Relaxed crystal structures

RbPbCl3 (Pnma), relaxed in PBEsol:
{"group": "Pnma", "cell": {"a": 7.95, "b": 10.865, "c": 7.545}, "sites": [["Rb", "4c", 0.0715, 0.25, 0.9748], ["Pb", "4b", 0, 0, 0.5], ["Cl", "4c", 0.4644, 0.25, 0.1081], ["Cl", "8d", 0.2982, 0.0559, 0.6969]]}

RbPbCl3 (Pnma), relaxed in r2SCAN+rVV10:
{"group": "Pnma", "cell": {"a": 7.936, "b": 4.48, "c": 16.792}, "sites": [["Rb", "4c", 0.1333, 0.25, 0.1974], ["Pb", "4c", 0.7685, 0.25, 0.5465], ["Cl", "4c", 0.0125, 0.25, 0.4037], ["Cl", "4c", 0.866, 0.25, 0.9511], ["Cl", "4c", 0.1656, 0.25, 0.7943]]}

RbPbCl3 (Pnma), relaxed in r2SCAN+rVV10:
{"group": "Pbnm", "cell": {"a": 11.44, "b": 11.771, "c": 4.403}, "sites": [["Rb", "4c", 0.5026, 0.303, 0.25], ["Pb", "4c", 0.3051, 1.0062, 0.25], ["Cl", "4c", 0.8558, 0.0414, 0.25], ["Cl", "4c", 0.5573, 0.8972, 0.25], ["Cl", "4c", 0.2143, 0.2224, 0.25]]}

RbPbCl3 (Pnma), relaxed in r2SCAN+rVV10:
{"group": "Pbnm", "cell": {"a": 8.591, "b": 8.113, "c": 8.442}, "sites": [["Rb", "4c", 0.6718, 0.1539, 0.25], ["Pb", "4c", 0.2976, 0.8293, 0.25], ["Cl", "4c", 0.0245, 0.0051, 0.25], ["Cl", "8d", 0.1454, 0.6438, 0.0243]]}

RbPbCl3 (P4/mbm), relaxed in r2SCAN+rVV10:
{"group": "P4/mbm", "cell": {"a": 8.206, "c": 8.495}, "sites": [["Pb", "4g", 0.3259, 0.8259, 0], ["Rb", "4h", 0.3397, 0.8397, 0.5], ["Cl", "2a", 0, 0, 0], ["Cl", "2b", 0, 0, 0.5], ["Cl", "8k", 0.1439, 0.6439, 0.2154]]}

RbSrCl3 (I4mm), relaxed in r2SCAN+rVV10:
{"group": "I4mm", "cell": {"a": 3.977, "c": 17.611}, "sites": [["Cl", "2a", 0, 0, 0], ["Cl", "2a", 0, 0, 0.212], ["Cl", "2a", 0, 0, 0.8223], ["Rb", "2a", 0, 0, 0.6254], ["Sr", "2a", 0, 0, 0.3748]]}

RbPbCl3 (Cmmm), relaxed in r2SCAN+rVV10:
{"group": "Cmmm", "cell": {"a": 11.76, "b": 11.483, "c": 4.098}, "sites": [["Pb", "4g", 0.1664, 0, 0], ["Rb", "4i", 0, 0.3419, 0], ["Cl", "4h", 0.3363, 0, 0.5], ["Cl", "4j", 0, 0.1353, 0.5], ["Cl", "4e", 0.25, 0.25, 0]]}

RbPbCl3 (Cmcm), relaxed in r2SCAN+rVV10:
{"group": "Cmcm", "cell": {"a": 11.846, "b": 12.503, "c": 8.021}, "sites": [["Rb", "4c", 0, 0.1512, 0.25], ["Rb", "4c", 0, 0.8312, 0.25], ["Pb", "8g", 0.1654, 0.4535, 0.25], ["Cl", "8e", 0.1597, 0, 0], ["Cl", "8f", 0, 0.3661, 0.0137], ["Cl", "8g", 0.2453, 0.2592, 0.25]]}

RbPbCl3 (Amm2), relaxed in r2SCAN+rVV10:
{"group": "Amm2", "cell": {"a": 4.312, "b": 3.98, "c": 16.94}, "sites": [["Cl", "2a", 0, 0, 0], ["Cl", "2a", 0, 0, 0.2043], ["Cl", "2b", 0.5, 0, 0.8313], ["Rb", "2b", 0.5, 0, 0.6154], ["Pb", "2a", 0, 0, 0.3662]]}
